Relaxed point defects in SMg (P4/m)

Each is one defect in a periodic cell, named by the atoms that it adds and removes. Nearby atoms may have rearranged, and its site needn't be the most stable one. Unless it was free, the lattice is the bulk crystal's, which may come from another functional.

One interstitial Cu atom (CuMg39S39, net moment 1 μB), relaxed in r2SCAN with the lattice free:
79
Lattice="8.2197 0.0002 0.0005 0.0002 8.2195 -0.0011 0.0014 -0.0027 20.8868" pbc="T T T"
S 5.676 0.842 0.004
S 0.864 2.521 0.004
S 4.132 4.119 0.001
Cu 0.304 7.576 0.528
Mg 5.764 0.817 2.535
Mg 0.821 2.452 2.537
S 3.282 1.639 2.649
S 6.576 3.284 2.643
Mg 4.111 4.106 2.562
S 1.645 4.943 2.643
Mg 7.391 5.746 2.586
S 4.939 6.572 2.644
Mg 2.473 7.404 2.585
S 8.207 0.02 2.699
Mg 3.286 1.636 5.195
Mg 6.584 3.272 5.195
S 4.114 4.106 5.219
Mg 1.642 4.926 5.193
Mg 4.939 6.579 5.197
Mg 0.003 8.211 5.227
S 5.749 0.816 5.268
S 0.823 2.467 5.267
S 7.4 5.739 5.268
S 2.476 7.392 5.268
Mg 4.112 4.105 7.722
Mg 5.757 0.821 7.815
Mg 0.827 2.46 7.814
Mg 7.397 5.749 7.818
Mg 2.467 7.39 7.818
S 3.304 1.667 7.89
S 6.55 3.298 7.891
S 1.674 4.913 7.889
S 4.92 6.543 7.89
S 0.003 8.213 7.868
S 5.75 0.873 10.435
Mg 3.27 1.548 10.44
S 0.88 2.466 10.434
Mg 6.67 3.262 10.44
Mg 1.555 4.946 10.439
S 7.344 5.743 10.435
Mg 4.955 6.663 10.44
S 2.474 7.336 10.434
Mg 0.002 8.215 10.443
S 3.304 1.669 12.98
S 6.549 3.297 12.98
S 1.676 4.912 12.979
S 4.92 6.541 12.979
S 0.002 8.214 13.007
Mg 5.757 0.82 13.069
Mg 0.827 2.459 13.069
Mg 7.397 5.75 13.067
Mg 2.466 7.39 13.065
Mg 4.113 4.105 13.167
S 5.741 0.822 15.606
S 0.829 2.475 15.605
S 7.395 5.733 15.605
S 2.481 7.388 15.601
Mg 8.219 -0.002 15.683
Mg 3.286 1.633 15.693
Mg 6.588 3.274 15.697
S 4.114 4.107 15.66
Mg 1.639 4.928 15.693
Mg 4.938 6.581 15.692
S 3.293 1.641 18.236
S 6.582 3.287 18.249
S 1.646 4.926 18.242
S 4.925 6.574 18.242
S 0.001 8.211 18.164
Mg 5.803 0.802 18.349
Mg 0.812 2.409 18.347
Mg 4.116 4.105 18.313
Mg 7.411 5.792 18.307
Mg 2.423 7.409 18.303
Mg 3.271 1.634 20.872
Mg 6.617 3.201 20.881
Mg 1.651 4.905 20.863
S 7.351 5.696 20.872
Mg 4.967 6.597 20.877
S 2.513 7.375 20.871
